Relaxed structures from a DFT study of interstitial H near the interface of amorphous HfO2 on monolayer MoS2

They can include metastable forms and reference structures, such as a clean host or a free molecule. Learned potentials proposed many of the starting structures, and made any amorphous part.

A periodic cell (H9Hf46Mo16O96S32, charge -1), relaxed in r2SCAN+rVV10:
199
Lattice="12.6898 0 0 0 10.9897 0 0 0 19.6023" pbc="T T T"
S 1.323 1.465 1.533
S 4.486 1.47 1.518
S 7.653 1.465 1.508
S 10.856 1.473 1.545
S 6.071 4.205 1.517
S 9.268 4.188 1.524
S 12.441 4.19 1.527
S 1.331 6.946 1.497
S 10.848 6.936 1.477
S 4.475 6.974 1.54
S 7.654 6.955 1.493
S 2.926 9.717 1.492
S 6.066 9.727 1.54
S 9.258 9.739 1.5
S 12.447 9.725 1.477
S 2.898 4.203 1.55
Mo 9.248 6.042 3.044
Mo 1.339 8.785 3.032
Mo 7.664 8.788 3.047
Mo 10.859 8.782 3.015
Mo 2.91 0.541 3.075
Mo 12.438 0.533 3.087
Mo 6.069 0.561 3.086
Mo 9.244 0.557 3.069
Mo 1.327 3.286 3.109
Mo 4.494 3.293 3.083
Mo 7.664 3.297 3.067
Mo 10.85 3.302 3.1
Mo 2.906 6.044 3.087
Mo 6.078 6.046 3.067
Mo 12.435 6.038 3.059
Mo 4.484 8.802 3.084
S 10.823 1.449 4.643
S 7.657 1.474 4.637
S 6.085 4.218 4.629
S 9.244 4.229 4.631
S 12.433 4.231 4.65
S 1.326 6.97 4.625
S 4.498 6.964 4.639
S 7.671 6.967 4.608
S 10.829 6.962 4.579
S 2.898 9.719 4.646
S 6.091 9.704 4.642
S 9.269 9.673 4.562
S 12.442 9.662 4.585
S 1.333 1.431 4.656
S 4.47 1.454 4.657
S 2.924 4.218 4.661
H 3.233 0.195 6.205
H 9.004 10.094 6.683
H 11.232 7.479 6.961
H 8.995 3.401 7.16
O 11.866 10.651 7.239
O 12.052 2.554 7.334
O 2.619 2.368 7.353
H 6.249 5.42 7.428
O 12.11 7.532 7.358
O 9.122 10.772 7.358
Hf 10.703 1.185 7.536
O 6.713 6.27 7.535
O 1.5 4.798 7.628
O 3.617 6.52 7.678
O 5.322 3.843 7.803
O 8.921 2.791 7.914
O 1.894 9.718 7.926
O 4.329 9.7 7.851
Hf 3.109 0.539 8.103
O 5.179 1.057 8.214
Hf 3.532 4.59 8.258
O 10.966 4.973 8.329
Hf 0.989 2.885 8.4
Hf 12.673 9.303 8.384
O 7.554 8.938 8.488
Hf 0.044 5.84 8.564
Hf 3.238 8.168 8.626
Hf 6.593 2.563 8.651
Hf 5.966 10.179 8.841
O 1.259 7.502 9.072
O 1.047 1.058 9.19
O 7.496 0.655 9.254
Hf 7.183 6.994 9.26
O 10.462 0.696 9.435
O 9.101 6.416 9.439
O 10.688 8.822 9.42
Hf 9.09 10.032 9.406
O 7.464 4.392 9.558
Hf 9.591 4.381 9.619
O 5.299 8.022 9.597
O 2.895 3.195 9.693
O 0.512 4.271 9.9
O 3.159 0.089 10.233
O 3.731 5.487 10.173
O 0.418 9.707 10.348
O 5.942 2.513 10.517
O 12.171 6.541 10.472
O 11.107 3.171 10.587
O 3.042 8.246 10.758
O 5.797 10.539 10.778
Hf 10.2 7.339 10.948
O 8.428 8.52 10.864
O 8.553 2.631 11.009
Hf 1.213 0.511 11.112
O 6.506 6.188 11.122
Hf 0.859 7.944 11.17
Hf 10.321 1.536 11.318
Hf 4.615 6.929 11.287
O 8.88 10.909 11.318
Hf 7.104 1.035 11.417
O 10.239 5.32 11.391
Hf 2.971 3.995 11.502
Hf 6.851 4.129 11.56
Hf 12.183 4.664 11.649
Hf 4.017 10.157 11.799
O 1.501 5.39 11.985
O 1.792 2.268 12.103
O 11.632 8.262 12.142
O 12.064 0.741 12.18
O 4.913 4.21 12.332
O 5.212 8.577 12.486
O 2.056 10.226 12.461
Hf 8.263 9.279 12.768
O 4.526 0.584 13.027
O 6.867 2.397 13.04
O 8.197 4.652 13.045
O 9.282 7.374 13.003
O 1.513 7.861 13.028
O 3.758 6.504 13.146
O 7.132 10.854 13.18
O 9.817 1.674 13.3
O 12.301 3.554 13.377
O 9.959 9.817 13.53
O 12.189 6.132 13.65
O 2.789 3.994 13.716
Hf 1.79 6.053 13.995
Hf 11.199 0.338 14.122
Hf 1.325 2.563 14.132
Hf 11.065 7.925 14.066
O 6.028 5.943 14.22
Hf 8.539 2.986 14.286
Hf 5.025 7.733 14.326
Hf 5.882 0.863 14.427
Hf 8.061 6.265 14.397
O 7.191 8.301 14.396
Hf 1.611 9.438 14.365
Hf 4.651 4.453 14.466
O 12.265 9.57 14.558
O 1.723 0.515 14.666
O 3.553 9.071 14.846
O 4.794 2.48 15.14
O 10.001 6.144 15.143
Hf 11.571 4.756 15.172
O 12.455 1.73 15.347
O 0.939 4.547 15.326
O 1.361 7.518 15.375
O 7.522 1.763 15.538
O 10.191 3.244 15.467
O 7.817 4.504 15.517
O 3.438 5.814 15.489
O 5.706 10.286 15.662
O 10.2 0.509 15.804
O 9.931 8.689 15.877
O 2.267 2.569 16.11
O 11.995 6.53 16.412
O 5.25 7.787 16.36
O 7.858 6.913 16.479
O 5.294 4.483 16.611
Hf 7.084 8.876 16.579
O 1.647 9.654 16.647
Hf 1.283 0.695 16.715
Hf 3.9 9.491 16.848
Hf 11.229 2.066 17.034
Hf 4.235 2.433 17.101
Hf 10.179 7.092 17.11
O 11.836 4.066 17.16
Hf 0.831 7.713 17.245
O 8.083 10.507 17.16
O 3.346 0.508 17.3
Hf 1.23 3.963 17.29
Hf 7.208 5.051 17.331
O 12.079 0.102 17.415
Hf 10.266 10.166 17.351
Hf 7.745 1.531 17.504
Hf 3.807 5.97 17.455
O 1.631 5.904 17.849
O 3.07 7.895 17.805
O 5.803 1.548 17.925
O 11.617 8.449 17.929
O 0.547 2.193 18.009
O 7.832 3.416 18.144
O 3.253 3.976 18.051
O 5.66 9.411 18.14
O 9.749 1.254 18.186
O 9.178 5.638 18.225
O 8.966 8.49 18.255
O 5.68 6.087 18.511
H 5.854 10.27 18.546
H 9.553 4.853 18.641
H 5.841 6.89 19.02
H 8.838 8.316 19.193

A periodic cell (H9Hf46Mo16O96S32, charge -1), relaxed in r2SCAN+rVV10:
199
Lattice="12.6898 0 0 0 10.9897 0 0 0 19.6023" pbc="T T T"
S 7.65 1.424 1.365
S 1.387 1.398 1.523
S 4.539 1.412 1.538
S 6.125 4.14 1.514
S 9.325 4.109 1.52
S 12.48 4.105 1.527
S 10.905 6.845 1.466
S 1.389 6.874 1.512
S 4.531 6.929 1.546
S 7.727 6.907 1.489
S 12.538 9.63 1.485
S 2.994 9.659 1.518
S 6.151 9.675 1.539
S 9.36 9.703 1.533
S 10.876 1.35 1.587
S 2.951 4.142 1.555
Mo 9.3 5.974 3.047
Mo 10.985 8.665 3.024
Mo 12.542 0.427 3.081
Mo 2.952 0.489 3.094
Mo 6.187 0.546 3.081
Mo 9.095 0.602 3.071
Mo 1.372 3.216 3.109
Mo 4.546 3.243 3.091
Mo 7.705 3.167 3.056
Mo 10.897 3.214 3.103
Mo 2.967 5.977 3.092
Mo 6.148 5.995 3.053
Mo 12.48 5.955 3.062
Mo 1.411 8.709 3.06
Mo 7.74 8.732 3.052
Mo 4.563 8.757 3.09
S 9.361 9.658 4.529
S 10.845 1.336 4.64
S 4.557 1.407 4.638
S 9.289 4.142 4.628
S 12.472 4.148 4.648
S 6.157 4.165 4.609
S 1.38 6.881 4.63
S 4.581 6.907 4.62
S 7.733 6.91 4.611
S 10.883 6.869 4.598
S 2.975 9.637 4.644
S 12.523 9.588 4.598
S 6.175 9.662 4.642
S 1.362 1.378 4.652
S 2.977 4.155 4.664
S 7.648 1.463 4.767
H 9.055 10.14 6.588
H 11.453 7.359 6.768
H 8.962 3.331 7.109
O 2.606 1.993 7.22
H 4.626 2.747 7.231
H 5.556 6.642 7.262
O 9.218 10.726 7.345
O 11.992 10.661 7.305
O 12.151 2.572 7.436
O 12.209 7.45 7.371
Hf 10.801 1.178 7.462
O 3.53 6.759 7.49
O 5.173 3.496 7.552
O 1.699 4.801 7.671
O 4.301 9.715 7.842
O 8.95 2.81 7.934
O 6.014 6.05 7.883
O 1.901 9.714 8.018
Hf 3.707 4.906 8.198
Hf 3.103 0.419 8.303
O 5.187 1.007 8.262
Hf 1.19 2.853 8.321
O 11.052 4.947 8.403
O 7.524 8.891 8.443
Hf 12.646 9.231 8.424
Hf 0.123 5.796 8.577
Hf 6.684 2.459 8.671
Hf 3.224 8.197 8.732
Hf 5.96 10.133 8.87
O 1.282 7.471 9.133
O 7.503 0.629 9.206
O 1.165 1.127 9.302
Hf 7.112 6.982 9.297
Hf 9.096 10.025 9.342
O 10.454 0.697 9.386
O 9.032 6.378 9.364
O 10.691 8.802 9.387
O 3.111 3.316 9.493
O 7.368 4.38 9.497
Hf 9.568 4.36 9.581
O 5.272 8.102 9.648
O 0.729 4.219 10.007
O 3.619 5.734 10.034
O 3.208 0.101 10.301
O 12.133 6.509 10.42
O 0.438 9.68 10.373
O 5.942 2.489 10.495
O 11.123 3.195 10.563
O 8.399 8.508 10.81
O 5.832 10.558 10.808
O 8.543 2.637 10.903
Hf 10.159 7.326 10.91
O 3.04 8.263 10.888
O 6.515 6.239 11.115
Hf 1.172 0.49 11.191
Hf 0.835 7.877 11.218
Hf 10.311 1.544 11.253
Hf 2.744 4.065 11.312
O 8.86 10.905 11.271
O 10.19 5.318 11.36
Hf 4.587 6.887 11.409
Hf 7.109 1.052 11.45
Hf 6.77 4.155 11.523
Hf 12.143 4.683 11.633
O 1.452 5.602 11.942
Hf 4.046 10.134 11.853
O 1.78 2.322 12.039
O 4.783 4.467 12.12
O 11.581 8.237 12.093
O 12.039 0.764 12.157
O 5.288 8.577 12.476
O 2.094 10.284 12.514
Hf 8.224 9.294 12.736
O 6.805 2.468 12.997
O 8.132 4.684 12.997
O 9.241 7.396 12.963
O 4.559 0.574 13.053
O 1.433 7.944 13.08
O 9.766 1.712 13.23
O 7.174 10.92 13.22
O 12.303 3.604 13.336
O 3.712 6.634 13.253
O 9.925 9.838 13.484
O 2.73 4.088 13.598
O 12.152 6.176 13.653
Hf 1.737 6.12 14.017
Hf 11.144 0.387 14.108
Hf 1.313 2.628 14.118
Hf 11.016 7.973 14.052
O 5.983 6.006 14.172
Hf 8.504 3.032 14.268
Hf 4.573 4.545 14.425
Hf 8.032 6.299 14.376
Hf 5.058 7.846 14.373
O 7.201 8.339 14.407
Hf 1.579 9.496 14.405
Hf 5.878 0.894 14.471
O 12.223 9.626 14.513
O 1.698 0.581 14.654
O 3.528 9.119 14.854
O 4.755 2.551 15.06
O 9.973 6.207 15.123
Hf 11.533 4.813 15.18
O 12.42 1.79 15.304
O 0.899 4.587 15.306
O 10.166 3.293 15.412
O 1.323 7.567 15.409
O 7.506 1.816 15.533
O 7.79 4.552 15.48
O 3.339 5.775 15.52
O 5.686 10.258 15.63
O 10.161 0.558 15.773
O 9.922 8.732 15.856
O 2.243 2.643 16.071
O 11.959 6.56 16.443
O 5.219 7.794 16.392
O 5.264 4.537 16.545
O 7.84 6.945 16.465
Hf 7.075 8.9 16.64
O 1.613 9.712 16.648
Hf 1.265 0.759 16.7
Hf 3.871 9.543 16.866
Hf 11.206 2.108 17.013
Hf 4.209 2.52 17.044
O 11.805 4.102 17.139
Hf 10.145 7.145 17.119
O 8.061 10.559 17.106
O 3.326 0.567 17.247
Hf 1.203 4.023 17.282
Hf 7.19 5.088 17.316
Hf 0.793 7.76 17.279
Hf 10.239 10.219 17.34
O 12.056 0.152 17.362
Hf 7.717 1.569 17.531
Hf 3.781 6.018 17.466
O 5.758 1.605 17.832
O 3.026 7.944 17.797
O 1.594 5.952 17.859
O 11.568 8.51 17.923
O 0.529 2.242 17.976
O 3.226 4.028 18.031
O 7.829 3.454 18.098
O 5.627 9.459 18.138
O 9.738 1.282 18.152
O 9.147 5.672 18.198
O 8.9 8.55 18.227
O 5.66 6.044 18.499
H 9.507 4.951 18.731
H 5.818 10.254 18.654
H 5.806 6.648 19.239
H 8.818 8.519 19.192

A periodic cell (H9Hf46Mo16O96S32, charge -1), relaxed in HSE06+D3(BJ):
199
Lattice="12.6898 0 0 0 10.9897 0 0 0 19.6023" pbc="T T T"
S 1.384 1.349 1.55
S 7.707 1.351 1.519
S 10.909 1.359 1.547
S 6.12 4.093 1.54
S 9.316 4.083 1.529
S 12.496 4.088 1.538
S 1.389 6.841 1.536
S 7.706 6.845 1.524
S 10.903 6.832 1.508
S 2.977 9.605 1.546
S 9.312 9.608 1.541
S 12.503 9.6 1.512
S 4.535 1.355 1.555
S 2.959 4.092 1.573
S 4.526 6.861 1.575
S 6.124 9.597 1.56
Mo 9.303 5.926 3.045
Mo 10.914 8.67 3.038
Mo 2.958 0.437 3.096
Mo 6.134 0.438 3.081
Mo 9.302 0.445 3.057
Mo 12.486 0.424 3.076
Mo 1.374 3.175 3.1
Mo 4.551 3.182 3.097
Mo 7.721 3.182 3.061
Mo 10.9 3.192 3.08
Mo 2.96 5.928 3.097
Mo 6.133 5.929 3.073
Mo 12.487 5.927 3.062
Mo 1.385 8.674 3.064
Mo 4.548 8.685 3.101
Mo 7.716 8.672 3.067
S 1.356 1.334 4.623
S 4.552 1.349 4.633
S 10.879 1.348 4.608
S 7.725 1.353 4.597
S 2.968 4.096 4.64
S 6.151 4.102 4.613
S 9.301 4.109 4.604
S 12.476 4.116 4.616
S 1.371 6.848 4.615
S 4.559 6.842 4.627
S 7.729 6.842 4.598
S 10.881 6.841 4.571
S 2.951 9.588 4.628
S 6.148 9.596 4.63
S 9.321 9.577 4.564
S 12.489 9.569 4.582
H 9.091 10.249 6.662
H 11.332 7.406 6.899
H 7.409 2.526 7.048
O 2.469 1.998 7.208
O 11.918 10.623 7.226
O 12.192 2.558 7.251
O 12.184 7.52 7.328
H 6.269 5.481 7.384
O 9.199 10.889 7.368
O 6.661 6.351 7.538
Hf 10.826 1.239 7.608
H 8.586 2.716 7.607
O 1.565 4.798 7.574
O 3.568 6.732 7.575
O 5.153 4.008 7.703
O 4.263 9.794 7.828
O 9.488 2.834 8.035
O 1.856 9.751 7.969
Hf 2.995 0.472 8.312
O 5.021 1.074 8.278
Hf 1.083 2.882 8.324
Hf 3.502 4.88 8.267
O 11.039 5.097 8.338
O 7.532 9.037 8.445
Hf 12.592 9.282 8.411
Hf 6.253 2.642 8.572
Hf 0.103 5.857 8.578
Hf 3.216 8.258 8.68
Hf 5.934 10.24 8.855
O 1.272 7.536 9.112
Hf 7.178 7.121 9.22
O 7.427 0.684 9.261
O 1.024 1.143 9.297
O 9.038 6.41 9.411
O 10.654 8.81 9.367
Hf 9.086 10.101 9.387
O 10.565 0.635 9.497
O 7.473 4.258 9.475
Hf 9.603 4.375 9.503
O 2.98 3.277 9.556
O 5.27 8.112 9.589
O 0.59 4.283 9.899
O 3.601 5.656 10.151
O 3.107 0.162 10.326
O 0.397 9.729 10.365
O 12.174 6.561 10.461
O 5.881 2.547 10.582
O 11.107 3.19 10.553
O 3.048 8.31 10.817
O 8.414 8.554 10.82
O 5.725 10.587 10.782
Hf 10.173 7.329 10.904
O 6.481 6.198 10.991
O 8.534 2.652 11.099
Hf 1.129 0.534 11.193
Hf 0.838 7.968 11.196
Hf 10.279 1.582 11.318
O 10.237 5.334 11.35
Hf 4.62 6.957 11.324
O 8.858 10.942 11.296
Hf 7.066 1.087 11.384
Hf 2.896 4.037 11.425
Hf 6.848 4.148 11.49
Hf 12.165 4.682 11.607
Hf 3.993 10.176 11.854
O 1.475 5.455 11.979
O 1.767 2.331 12.076
O 11.589 8.274 12.107
O 12.029 0.796 12.219
O 4.853 4.37 12.231
O 5.239 8.605 12.475
O 2.024 10.258 12.494
Hf 8.245 9.327 12.734
O 8.151 4.71 13.025
O 9.245 7.416 12.968
O 4.485 0.596 13.08
O 6.812 2.454 13.053
O 1.475 7.905 13.051
O 7.107 10.9 13.144
O 3.742 6.596 13.177
O 9.805 1.707 13.311
O 12.293 3.618 13.357
O 9.93 9.855 13.517
O 2.774 4.044 13.659
O 12.178 6.193 13.677
Hf 1.766 6.096 13.991
Hf 11.028 7.973 14.03
Hf 11.168 0.376 14.133
Hf 1.302 2.625 14.122
Hf 8.518 3.043 14.249
O 6.009 6.01 14.195
Hf 5.033 7.807 14.334
Hf 5.883 0.921 14.412
Hf 4.627 4.516 14.411
Hf 8.047 6.312 14.385
O 7.191 8.353 14.392
Hf 1.581 9.473 14.389
O 12.236 9.602 14.531
O 1.676 0.558 14.664
O 3.54 9.122 14.836
O 4.782 2.547 15.109
O 9.995 6.224 15.129
Hf 11.555 4.812 15.17
O 12.432 1.789 15.335
O 0.923 4.574 15.308
O 10.172 3.31 15.443
O 1.343 7.554 15.39
O 7.522 1.817 15.522
O 7.814 4.563 15.498
O 3.404 5.814 15.483
O 5.71 10.315 15.637
O 10.181 0.562 15.811
O 9.944 8.745 15.88
O 2.254 2.613 16.088
O 5.232 7.836 16.367
O 11.983 6.535 16.466
O 7.839 6.971 16.476
O 5.285 4.54 16.583
Hf 7.063 8.938 16.576
O 1.634 9.699 16.646
Hf 1.276 0.746 16.704
Hf 3.881 9.531 16.841
Hf 11.219 2.11 17.019
Hf 4.231 2.487 17.066
O 11.832 4.089 17.147
Hf 10.173 7.149 17.108
O 8.074 10.553 17.167
O 3.337 0.556 17.276
Hf 1.22 4.002 17.276
Hf 7.199 5.099 17.312
Hf 0.82 7.74 17.252
Hf 10.26 10.214 17.348
O 12.068 0.156 17.403
Hf 3.795 6 17.438
Hf 7.746 1.585 17.483
O 3.053 7.931 17.797
O 5.797 1.597 17.889
O 1.631 5.934 17.854
O 11.616 8.495 17.928
O 0.552 2.234 18
O 3.245 4.011 18.031
O 7.816 3.464 18.127
O 5.632 9.51 18.127
O 9.74 1.307 18.18
O 9.167 5.684 18.214
O 8.979 8.544 18.26
O 5.663 6.093 18.51
H 5.811 10.397 18.463
H 9.535 4.897 18.622
H 5.823 6.85 19.076
H 8.877 8.424 19.205
